Relaxed structures from a DFT study of Ga on Rh's site at the 1/2⟨110⟩ edge dislocation in Rh (Fm-3m)

They can include metastable forms and reference structures, such as a clean host or a free molecule. Learned potentials proposed many of the starting structures, and made any amorphous part.

The defect in the dipole's cell (GaRh743), relaxed in PBEsol with the first 502 atoms held:
744
Lattice="41.6992 0 0 0.0692 26.1953 2.3156 0 0 9.2623" pbc="T T T"
Rh 36.153 1.019 0.745
Rh 14 1.176 0.719
Rh 38.925 1.153 0.724
Rh 0.006 1.285 0.7
Rh 11.214 1.309 0.691
Rh 2.791 1.379 0.671
Rh 5.601 1.407 0.656
Rh 8.422 1.389 0.664
Rh 22.491 7.32 0.716
Rh 25.157 7.276 0.715
Rh 27.825 7.275 0.715
Rh 30.493 7.317 0.715
Rh 19.832 7.403 0.717
Rh 33.156 7.396 0.716
Rh 17.188 7.516 0.725
Rh 35.806 7.503 0.72
Rh 38.43 7.634 0.739
Rh 30.628 0.792 0.788
Rh 33.389 0.894 0.767
Rh 14.578 7.658 0.751
Rh 12.017 7.824 0.811
Rh 41.007 7.792 0.788
Rh 1.848 7.905 0.868
Rh 4.384 7.889 0.949
Rh 9.481 7.899 0.9
Rh 6.939 7.875 0.963
Rh 7.033 3.547 1.344
Rh 12.718 3.399 1.441
Rh 1.308 3.503 1.411
Rh 9.903 3.521 1.391
Rh 4.162 3.551 1.354
Rh 23.738 2.932 1.529
Rh 26.478 2.904 1.532
Rh 29.216 2.93 1.529
Rh 20.998 3.008 1.517
Rh 31.953 3.004 1.519
Rh 18.252 3.119 1.499
Rh 34.696 3.109 1.502
Rh 37.447 3.234 1.481
Rh 15.493 3.253 1.474
Rh 40.213 3.371 1.452
Rh 29.138 9.481 1.477
Rh 31.776 9.541 1.483
Rh 34.407 9.638 1.492
Rh 15.987 9.783 1.515
Rh 37.022 9.764 1.509
Rh 13.395 9.936 1.548
Rh 39.62 9.91 1.537
Rh 34.248 16.243 1.51
Rh 36.844 16.389 1.54
Rh 0.509 10.043 1.577
Rh 3.093 10.103 1.615
Rh 5.663 10.103 1.632
Rh 8.229 10.099 1.623
Rh 10.809 10.058 1.59
Rh 39.457 16.518 1.558
Rh 0.388 16.619 1.567
Rh 10.941 16.633 1.568
Rh 3.026 16.684 1.574
Rh 5.665 16.708 1.577
Rh 8.304 16.691 1.575
Rh 5.607 5.671 1.94
Rh 2.731 5.662 2.002
Rh 8.459 5.662 1.965
Rh 11.401 5.601 2.108
Rh 16.992 5.339 2.244
Rh 35.967 5.327 2.25
Rh 14.24 5.472 2.208
Rh 38.702 5.452 2.223
Rh 41.498 5.583 2.156
Rh 7.062 25.436 2.25
Rh 22.426 5.138 2.272
Rh 25.132 5.09 2.277
Rh 27.836 5.09 2.277
Rh 30.541 5.136 2.273
Rh 19.714 5.225 2.262
Rh 33.25 5.219 2.264
Rh 33.052 11.78 2.257
Rh 35.662 11.901 2.276
Rh 38.263 12.043 2.299
Rh 12.157 12.201 2.336
Rh 40.862 12.181 2.328
Rh 35.438 18.519 2.309
Rh 38.056 18.652 2.33
Rh 1.667 18.846 2.336
Rh 40.704 18.763 2.335
Rh 4.334 18.893 2.336
Rh 7.002 18.897 2.336
Rh 9.669 18.858 2.336
Rh 34.92 25 2.33
Rh 37.693 25.135 2.309
Rh 12.598 25.284 2.283
Rh 40.458 25.262 2.287
Rh 1.52 25.368 2.266
Rh 4.286 25.429 2.251
Rh 9.834 25.385 2.261
Rh 1.765 12.274 2.36
Rh 4.365 12.309 2.383
Rh 6.959 12.308 2.386
Rh 9.555 12.281 2.368
Rh 32.139 24.871 2.355
Rh 15.391 1.105 3.046
Rh 37.538 1.086 3.05
Rh 12.607 1.247 3.021
Rh 40.314 1.221 3.028
Rh 1.398 1.339 3
Rh 4.191 1.401 2.976
Rh 7.014 1.404 2.972
Rh 9.82 1.358 2.991
Rh 23.824 7.293 3.031
Rh 26.491 7.27 3.03
Rh 29.16 7.291 3.031
Rh 21.16 7.357 3.032
Rh 31.826 7.352 3.031
Rh 34.484 7.447 3.033
Rh 18.507 7.456 3.035
Rh 15.878 7.583 3.05
Rh 37.122 7.566 3.042
Rh 34.305 14.039 3.05
Rh 29.246 0.758 3.112
Rh 32.009 0.839 3.093
Rh 34.77 0.955 3.071
Rh 13.291 7.742 3.093
Rh 39.725 7.71 3.074
Rh 0.58 7.864 3.14
Rh 36.904 14.182 3.078
Rh 39.507 14.319 3.099
Rh 0.423 14.427 3.116
Rh 10.9 14.44 3.12
Rh 3.044 14.491 3.131
Rh 5.663 14.512 3.139
Rh 8.281 14.496 3.134
Rh 36.52 20.767 3.131
Rh 39.245 20.887 3.111
Rh 0.26 20.987 3.099
Rh 11.084 21.003 3.098
Rh 2.967 21.057 3.092
Rh 5.671 21.086 3.089
Rh 8.376 21.067 3.091
Rh 3.115 7.908 3.229
Rh 10.748 7.88 3.169
Rh 33.753 20.635 3.176
Rh 5.66 7.875 3.282
Rh 8.213 7.888 3.255
Rh 2.727 3.541 3.696
Rh 5.598 3.55 3.658
Rh 8.47 3.543 3.677
Rh 11.318 3.47 3.736
Rh 25.108 2.911 3.847
Rh 27.847 2.91 3.847
Rh 22.369 2.965 3.84
Rh 30.584 2.962 3.841
Rh 19.627 3.06 3.824
Rh 33.324 3.054 3.827
Rh 16.875 3.184 3.803
Rh 36.07 3.17 3.808
Rh 14.108 3.325 3.774
Rh 38.828 3.302 3.783
Rh 41.604 3.441 3.75
Rh 30.457 9.506 3.795
Rh 33.093 9.586 3.803
Rh 35.717 9.698 3.815
Rh 38.323 9.835 3.837
Rh 14.689 9.859 3.846
Rh 35.545 16.317 3.842
Rh 1.567 23.199 3.843
Rh 9.782 23.215 3.841
Rh 4.304 23.256 3.836
Rh 7.043 23.263 3.835
Rh 12.102 10.006 3.884
Rh 40.914 9.983 3.872
Rh 1.802 10.084 3.913
Rh 4.38 10.106 3.942
Rh 6.945 10.101 3.946
Rh 9.517 10.087 3.924
Rh 38.149 16.457 3.866
Rh 40.77 16.573 3.879
Rh 1.706 16.656 3.886
Rh 4.346 16.701 3.892
Rh 6.985 16.704 3.892
Rh 9.623 16.667 3.887
Rh 35.018 22.852 3.903
Rh 37.778 22.985 3.877
Rh 12.524 23.124 3.856
Rh 40.526 23.104 3.858
Rh 9.921 5.642 4.338
Rh 4.181 5.672 4.271
Rh 7.027 5.668 4.258
Rh 1.252 5.631 4.398
Rh 15.623 5.404 4.545
Rh 12.839 5.542 4.488
Rh 40.089 5.519 4.515
Rh 23.779 5.109 4.591
Rh 26.484 5.084 4.593
Rh 29.188 5.107 4.591
Rh 21.071 5.178 4.583
Rh 31.895 5.173 4.585
Rh 18.355 5.279 4.57
Rh 34.607 5.27 4.573
Rh 37.33 5.388 4.554
Rh 31.743 11.733 4.564
Rh 34.359 11.836 4.581
Rh 36.964 11.971 4.602
Rh 13.456 12.138 4.636
Rh 39.562 12.115 4.629
Rh 34.145 18.441 4.602
Rh 36.742 18.589 4.638
Rh 39.378 18.711 4.65
Rh 36.308 25.068 4.635
Rh 13.981 25.221 4.61
Rh 39.076 25.2 4.614
Rh 0.14 25.319 4.592
Rh 11.216 25.34 4.587
Rh 2.901 25.405 4.573
Rh 5.673 25.44 4.565
Rh 8.449 25.417 4.569
Rh 0.464 12.235 4.659
Rh 10.856 12.248 4.668
Rh 3.066 12.298 4.689
Rh 5.662 12.311 4.703
Rh 8.256 12.3 4.695
Rh 0.334 18.808 4.651
Rh 11.001 18.823 4.651
Rh 3 18.874 4.652
Rh 5.669 18.9 4.652
Rh 8.336 18.883 4.652
Rh 33.53 24.933 4.658
Rh 0.006 1.285 5.331
Rh 11.214 1.309 5.322
Rh 2.791 1.379 5.302
Rh 5.601 1.407 5.287
Rh 8.422 1.389 5.295
Rh 22.491 7.32 5.347
Rh 25.157 7.276 5.346
Rh 27.825 7.275 5.346
Rh 30.493 7.317 5.347
Rh 19.832 7.403 5.348
Rh 33.156 7.396 5.347
Rh 30.628 0.792 5.419
Rh 33.389 0.894 5.398
Rh 36.153 1.019 5.376
Rh 14 1.176 5.35
Rh 38.925 1.153 5.355
Rh 17.188 7.516 5.356
Rh 35.806 7.503 5.351
Rh 38.43 7.634 5.37
Rh 14.578 7.658 5.382
Rh 12.017 7.824 5.443
Rh 41.007 7.792 5.419
Rh 33.005 13.975 5.351
Rh 35.604 14.11 5.38
Rh 38.204 14.253 5.405
Rh 12.208 14.394 5.427
Rh 40.813 14.378 5.423
Rh 1.733 14.465 5.44
Rh 9.59 14.474 5.443
Rh 37.885 20.829 5.435
Rh 40.603 20.94 5.42
Rh 1.614 21.026 5.41
Rh 9.729 21.04 5.409
Rh 4.32 21.077 5.406
Rh 7.023 21.083 5.405
Rh 1.848 7.905 5.5
Rh 9.481 7.899 5.531
Rh 4.354 14.506 5.452
Rh 6.972 14.509 5.454
Rh 35.145 20.702 5.464
Rh 4.384 7.889 5.58
Rh 6.939 7.875 5.594
Rh 1.308 3.503 6.042
Rh 7.033 3.547 5.975
Rh 9.903 3.521 6.022
Rh 4.162 3.551 5.985
Rh 20.998 3.008 6.148
Rh 18.252 3.119 6.13
Rh 34.696 3.109 6.133
Rh 37.447 3.234 6.112
Rh 15.493 3.252 6.105
Rh 12.718 3.399 6.072
Rh 40.213 3.371 6.083
Rh 29.138 9.481 6.108
Rh 31.776 9.541 6.114
Rh 34.407 9.638 6.123
Rh 15.987 9.783 6.147
Rh 37.022 9.764 6.14
Rh 34.248 16.243 6.141
Rh 5.673 23.266 6.15
Rh 23.738 2.932 6.16
Rh 26.478 2.904 6.163
Rh 29.216 2.93 6.161
Rh 31.953 3.004 6.15
Rh 13.395 9.936 6.179
Rh 39.62 9.91 6.169
Rh 0.509 10.043 6.208
Rh 3.093 10.103 6.246
Rh 10.809 10.058 6.221
Rh 36.844 16.389 6.171
Rh 39.457 16.518 6.189
Rh 0.388 16.619 6.198
Rh 10.941 16.633 6.199
Rh 3.026 16.684 6.205
Rh 5.665 16.708 6.208
Rh 8.304 16.691 6.206
Rh 33.633 22.782 6.235
Rh 36.4 22.92 6.205
Rh 39.153 23.047 6.183
Rh 0.198 23.155 6.166
Rh 2.935 23.233 6.154
Rh 8.413 23.245 6.153
Rh 11.152 23.174 6.163
Rh 5.663 10.103 6.263
Rh 8.229 10.099 6.254
Rh 2.731 5.662 6.633
Rh 5.607 5.671 6.571
Rh 8.459 5.662 6.597
Rh 11.401 5.601 6.739
Rh 14.24 5.472 6.839
Rh 41.498 5.583 6.787
Rh 22.426 5.138 6.903
Rh 25.132 5.09 6.908
Rh 27.836 5.09 6.908
Rh 30.541 5.136 6.904
Rh 19.714 5.225 6.893
Rh 33.25 5.219 6.895
Rh 16.992 5.339 6.875
Rh 35.967 5.327 6.881
Rh 38.702 5.452 6.854
Rh 33.052 11.78 6.888
Rh 35.662 11.901 6.907
Rh 38.263 12.043 6.93
Rh 35.438 18.519 6.94
Rh 37.693 25.135 6.94
Rh 12.598 25.284 6.914
Rh 40.458 25.262 6.919
Rh 1.52 25.368 6.897
Rh 4.286 25.429 6.883
Rh 7.062 25.436 6.881
Rh 9.834 25.385 6.892
Rh 12.157 12.201 6.967
Rh 40.862 12.181 6.959
Rh 1.765 12.274 6.991
Rh 4.365 12.309 7.014
Rh 6.959 12.308 7.017
Rh 9.555 12.281 6.999
Rh 38.056 18.652 6.961
Rh 1.667 18.846 6.967
Rh 40.704 18.763 6.967
Rh 4.334 18.893 6.967
Rh 7.002 18.897 6.967
Rh 9.669 18.858 6.967
Rh 32.139 24.871 6.986
Rh 34.92 25 6.961
Rh 1.398 1.339 7.631
Rh 4.191 1.401 7.607
Rh 7.014 1.404 7.603
Rh 9.82 1.358 7.622
Rh 29.246 0.758 7.742
Rh 32.009 0.839 7.724
Rh 34.77 0.955 7.702
Rh 15.391 1.105 7.677
Rh 37.538 1.086 7.681
Rh 12.607 1.247 7.652
Rh 40.314 1.221 7.659
Rh 23.824 7.293 7.662
Rh 26.491 7.27 7.661
Rh 29.16 7.291 7.662
Rh 21.16 7.357 7.663
Rh 31.826 7.352 7.662
Rh 34.484 7.447 7.663
Rh 18.507 7.456 7.666
Rh 15.878 7.583 7.681
Rh 37.122 7.566 7.673
Rh 13.291 7.742 7.723
Rh 39.725 7.71 7.705
Rh 34.305 14.039 7.682
Rh 36.904 14.182 7.709
Rh 39.507 14.319 7.73
Rh 0.423 14.427 7.747
Rh 39.245 20.887 7.742
Rh 0.26 20.987 7.73
Rh 11.084 21.003 7.729
Rh 2.967 21.057 7.723
Rh 5.671 21.086 7.721
Rh 8.376 21.067 7.722
Rh 0.58 7.864 7.771
Rh 10.748 7.88 7.8
Rh 10.9 14.44 7.751
Rh 3.044 14.491 7.762
Rh 5.663 14.512 7.77
Rh 8.281 14.496 7.765
Rh 33.753 20.635 7.808
Rh 36.52 20.767 7.763
Rh 3.115 7.909 7.86
Rh 5.66 7.875 7.913
Rh 8.213 7.888 7.885
Rh 2.727 3.541 8.327
Rh 5.598 3.55 8.288
Rh 8.47 3.543 8.308
Rh 16.874 3.183 8.434
Rh 36.07 3.17 8.439
Rh 14.108 3.325 8.405
Rh 38.828 3.302 8.414
Rh 41.604 3.441 8.381
Rh 11.318 3.469 8.366
Rh 30.457 9.506 8.426
Rh 33.093 9.586 8.434
Rh 35.717 9.698 8.446
Rh 25.108 2.911 8.478
Rh 27.847 2.91 8.478
Rh 22.369 2.965 8.471
Rh 30.584 2.962 8.472
Rh 19.627 3.06 8.455
Rh 33.324 3.054 8.457
Rh 38.323 9.835 8.468
Rh 14.689 9.859 8.477
Rh 12.102 10.006 8.515
Rh 40.914 9.983 8.503
Rh 1.802 10.084 8.544
Rh 35.545 16.317 8.473
Rh 38.149 16.457 8.497
Rh 40.77 16.573 8.51
Rh 1.706 16.656 8.517
Rh 4.346 16.701 8.523
Rh 6.985 16.704 8.523
Rh 9.623 16.667 8.518
Rh 35.018 22.852 8.534
Rh 37.778 22.985 8.508
Rh 12.524 23.124 8.487
Rh 40.526 23.104 8.489
Rh 1.567 23.199 8.474
Rh 9.782 23.215 8.472
Rh 4.304 23.256 8.467
Rh 7.043 23.263 8.466
Rh 4.38 10.106 8.573
Rh 6.945 10.101 8.577
Rh 9.517 10.087 8.555
Rh 4.181 5.672 8.902
Rh 7.027 5.668 8.889
Rh 1.251 5.631 9.029
Rh 9.921 5.642 8.969
Rh 12.839 5.542 9.119
Rh 40.089 5.519 9.145
Rh 23.779 5.109 9.221
Rh 26.484 5.084 9.224
Rh 29.188 5.107 9.222
Rh 21.071 5.178 9.214
Rh 31.895 5.173 9.216
Rh 18.355 5.279 9.201
Rh 34.607 5.27 9.204
Rh 15.623 5.404 9.176
Rh 37.33 5.388 9.185
Rh 31.743 11.733 9.195
Rh 34.359 11.836 9.212
Rh 36.964 11.971 9.233
Rh 34.145 18.441 9.233
Rh 13.981 25.221 9.241
Rh 39.076 25.2 9.245
Rh 0.14 25.319 9.223
Rh 11.216 25.34 9.218
Rh 2.901 25.405 9.204
Rh 5.673 25.44 9.196
Rh 8.449 25.417 9.2
Rh 13.456 12.138 9.266
Rh 39.562 12.115 9.259
Rh 0.464 12.235 9.29
Rh 10.856 12.248 9.299
Rh 3.066 12.298 9.32
Rh 5.662 12.311 9.334
Rh 8.256 12.3 9.326
Rh 36.742 18.589 9.269
Rh 39.378 18.711 9.28
Rh 0.334 18.808 9.282
Rh 11.001 18.823 9.282
Rh 3 18.874 9.282
Rh 5.669 18.9 9.283
Rh 8.336 18.883 9.282
Rh 33.53 24.933 9.288
Rh 36.308 25.068 9.266
Rh 33.005 13.975 9.982
Rh 35.604 14.11 10.011
Rh 38.204 14.253 10.035
Rh 1.614 21.026 10.041
Rh 9.729 21.04 10.04
Rh 4.32 21.078 10.036
Rh 7.023 21.083 10.036
Rh 12.208 14.394 10.057
Rh 40.813 14.378 10.054
Rh 1.733 14.465 10.071
Rh 4.354 14.506 10.083
Rh 6.972 14.509 10.085
Rh 9.59 14.474 10.074
Rh 35.145 20.702 10.095
Rh 37.885 20.829 10.066
Rh 40.603 20.94 10.051
Rh 36.4 22.92 10.836
Rh 39.153 23.047 10.813
Rh 0.198 23.155 10.796
Rh 2.935 23.233 10.785
Rh 8.413 23.245 10.784
Rh 11.152 23.174 10.794
Rh 5.673 23.266 10.781
Rh 33.633 22.782 10.866
Rh 16.78 1.034 0.742
Rh 25.084 0.738 0.798
Rh 27.862 0.738 0.799
Rh 22.315 0.794 0.786
Rh 19.552 0.899 0.764
Rh 23.934 16.073 1.428
Rh 29.076 16.065 1.428
Rh 21.223 9.544 1.485
Rh 23.86 9.483 1.477
Rh 26.499 9.462 1.473
Rh 18.596 9.647 1.496
Rh 21.363 16.097 1.476
Rh 31.659 16.117 1.467
Rh 18.785 16.26 1.516
Rh 16.185 16.405 1.544
Rh 13.571 16.536 1.56
Ga 22.701 18.297 2.138
Rh 25.207 18.306 2.076
Rh 27.783 18.288 2.084
Rh 22.575 11.704 2.241
Rh 25.194 11.661 2.229
Rh 27.812 11.663 2.229
Rh 30.432 11.699 2.241
Rh 30.317 18.262 2.164
Rh 19.957 11.782 2.261
Rh 17.35 11.914 2.281
Rh 14.754 12.065 2.306
Rh 20.21 18.372 2.279
Rh 32.862 18.361 2.253
Rh 17.606 18.534 2.314
Rh 14.992 18.669 2.333
Rh 12.335 18.78 2.336
Rh 18.147 25.012 2.328
Rh 15.368 25.154 2.306
Rh 23.721 24.785 2.38
Rh 26.544 24.767 2.392
Rh 29.355 24.785 2.38
Rh 20.936 24.872 2.353
Rh 21.311 13.925 3.022
Rh 23.911 13.872 2.99
Rh 26.504 13.862 2.976
Rh 29.1 13.871 2.989
Rh 31.704 13.925 3.018
Rh 26.472 0.729 3.115
Rh 20.933 0.842 3.091
Rh 23.698 0.759 3.11
Rh 18.169 0.963 3.068
Rh 18.713 14.048 3.052
Rh 16.118 14.2 3.082
Rh 13.514 14.338 3.102
Rh 16.529 20.784 3.135
Rh 13.8 20.904 3.111
Rh 19.294 20.644 3.183
Rh 22.188 20.494 3.311
Rh 30.877 20.529 3.297
Rh 25.124 20.513 3.413
Rh 27.962 20.498 3.406
Rh 25.215 16.073 3.733
Rh 27.786 16.069 3.731
Rh 22.541 9.509 3.796
Rh 25.179 9.467 3.79
Rh 27.818 9.467 3.79
Rh 19.908 9.591 3.806
Rh 17.289 9.711 3.82
Rh 22.647 16.078 3.772
Rh 30.365 16.08 3.762
Rh 20.069 16.172 3.808
Rh 32.953 16.173 3.804
Rh 17.482 16.333 3.844
Rh 14.879 16.474 3.869
Rh 12.257 16.589 3.88
Rh 20.83 22.709 3.938
Rh 32.24 22.714 3.936
Rh 18.038 22.863 3.904
Rh 15.275 23.003 3.877
Rh 23.659 22.623 3.986
Rh 26.549 22.624 4.02
Rh 29.412 22.626 3.987
Rh 23.935 18.294 4.398
Rh 26.498 18.301 4.385
Rh 29.056 18.264 4.437
Rh 23.886 11.674 4.549
Rh 26.503 11.658 4.542
Rh 29.122 11.675 4.549
Rh 31.593 18.293 4.528
Rh 21.265 11.733 4.566
Rh 18.652 11.845 4.585
Rh 16.052 11.989 4.608
Rh 21.405 18.264 4.577
Rh 18.882 18.451 4.61
Rh 16.29 18.604 4.645
Rh 16.756 25.083 4.633
Rh 13.657 18.728 4.651
Rh 22.328 24.819 4.684
Rh 25.128 24.766 4.703
Rh 27.955 24.769 4.705
Rh 30.749 24.821 4.684
Rh 19.545 24.934 4.653
Rh 22.612 13.883 5.325
Rh 25.209 13.863 5.296
Rh 27.802 13.861 5.295
Rh 30.402 13.889 5.317
Rh 25.085 0.738 5.429
Rh 27.861 0.737 5.43
Rh 22.316 0.794 5.417
Rh 19.551 0.9 5.396
Rh 16.781 1.033 5.372
Rh 20.011 13.978 5.354
Rh 17.415 14.124 5.385
Rh 14.817 14.272 5.409
Rh 15.159 20.847 5.437
Rh 12.44 20.958 5.419
Rh 20.727 20.575 5.549
Rh 32.338 20.574 5.537
Rh 17.904 20.714 5.47
Rh 23.668 20.509 5.695
Rh 26.543 20.503 5.729
Rh 29.403 20.504 5.686
Rh 26.507 16.068 6.044
Rh 21.224 9.544 6.117
Rh 23.86 9.482 6.108
Rh 26.499 9.462 6.105
Rh 18.596 9.648 6.128
Rh 21.36 16.108 6.112
Rh 23.942 16.073 6.062
Rh 29.077 16.065 6.059
Rh 31.66 16.115 6.098
Rh 18.775 16.25 6.146
Rh 16.183 16.405 6.176
Rh 13.57 16.535 6.191
Rh 19.427 22.788 6.235
Rh 16.655 22.935 6.205
Rh 13.897 23.067 6.181
Rh 25.103 22.621 6.323
Rh 27.98 22.621 6.326
Rh 22.235 22.655 6.278
Rh 30.835 22.656 6.275
Rh 25.236 18.298 6.699
Rh 27.791 18.286 6.712
Rh 22.695 18.265 6.792
Rh 30.327 18.261 6.797
Rh 22.576 11.703 6.871
Rh 25.196 11.661 6.859
Rh 27.813 11.661 6.859
Rh 30.432 11.698 6.872
Rh 19.957 11.784 6.891
Rh 17.351 11.915 6.912
Rh 14.754 12.066 6.937
Rh 20.158 18.364 6.895
Rh 32.866 18.359 6.885
Rh 17.592 18.531 6.948
Rh 15.368 25.154 6.937
Rh 14.977 18.669 6.963
Rh 12.331 18.779 6.967
Rh 23.724 24.783 7.013
Rh 26.54 24.763 7.021
Rh 29.355 24.785 7.012
Rh 20.934 24.873 6.984
Rh 18.148 25.011 6.959
Rh 23.913 13.87 7.623
Rh 26.507 13.86 7.607
Rh 29.102 13.869 7.62
Rh 31.705 13.925 7.649
Rh 26.474 0.732 7.747
Rh 20.934 0.842 7.723
Rh 23.699 0.76 7.741
Rh 18.167 0.964 7.7
Rh 21.31 13.925 7.657
Rh 18.712 14.05 7.685
Rh 16.118 14.202 7.714
Rh 13.515 14.339 7.734
Rh 13.799 20.906 7.744
Rh 19.299 20.645 7.815
Rh 16.526 20.784 7.766
Rh 22.21 20.534 7.945
Rh 30.876 20.53 7.93
Rh 25.117 20.506 8.034
Rh 27.957 20.498 8.038
Rh 22.541 9.51 8.427
Rh 25.18 9.467 8.421
Rh 27.817 9.469 8.422
Rh 19.907 9.591 8.437
Rh 22.655 16.082 8.396
Rh 25.229 16.064 8.369
Rh 27.791 16.066 8.365
Rh 30.368 16.08 8.392
Rh 20.071 16.178 8.447
Rh 32.954 16.172 8.435
Rh 17.29 9.714 8.452
Rh 17.486 16.333 8.482
Rh 14.881 16.475 8.501
Rh 12.258 16.589 8.511
Rh 18.04 22.863 8.535
Rh 15.275 23.004 8.508
Rh 23.67 22.63 8.624
Rh 26.542 22.624 8.648
Rh 29.412 22.625 8.619
Rh 20.83 22.713 8.57
Rh 32.24 22.714 8.567
Rh 23.974 18.274 9.022
Rh 26.51 18.3 9.011
Rh 29.062 18.266 9.065
Rh 21.267 11.731 9.197
Rh 23.885 11.673 9.18
Rh 26.501 11.663 9.175
Rh 29.122 11.676 9.18
Rh 18.654 11.851 9.218
Rh 16.052 11.99 9.239
Rh 21.456 18.294 9.165
Rh 31.595 18.294 9.159
Rh 18.907 18.454 9.244
Rh 16.297 18.604 9.271
Rh 13.66 18.728 9.282
Rh 22.326 24.82 9.316
Rh 25.129 24.771 9.335
Rh 27.953 24.768 9.334
Rh 30.749 24.821 9.315
Rh 19.542 24.939 9.287
Rh 16.756 25.083 9.264
Rh 25.212 13.857 9.928
Rh 27.803 13.863 9.927
Rh 30.402 13.89 9.948
Rh 22.613 13.893 9.952
Rh 20.008 13.971 9.982
Rh 17.415 14.126 10.017
Rh 14.817 14.273 10.04
Rh 17.906 20.714 10.101
Rh 15.161 20.847 10.068
Rh 12.441 20.958 10.051
Rh 20.72 20.577 10.172
Rh 32.339 20.574 10.168
Rh 23.703 20.511 10.324
Rh 29.401 20.505 10.317
Rh 26.53 20.503 10.361
Rh 26.503 16.076 10.677
Rh 16.657 22.935 10.836
Rh 13.898 23.066 10.812
Rh 22.243 22.643 10.913
Rh 30.835 22.655 10.905
Rh 19.432 22.789 10.868
Rh 25.115 22.635 10.964
Rh 27.975 22.62 10.956
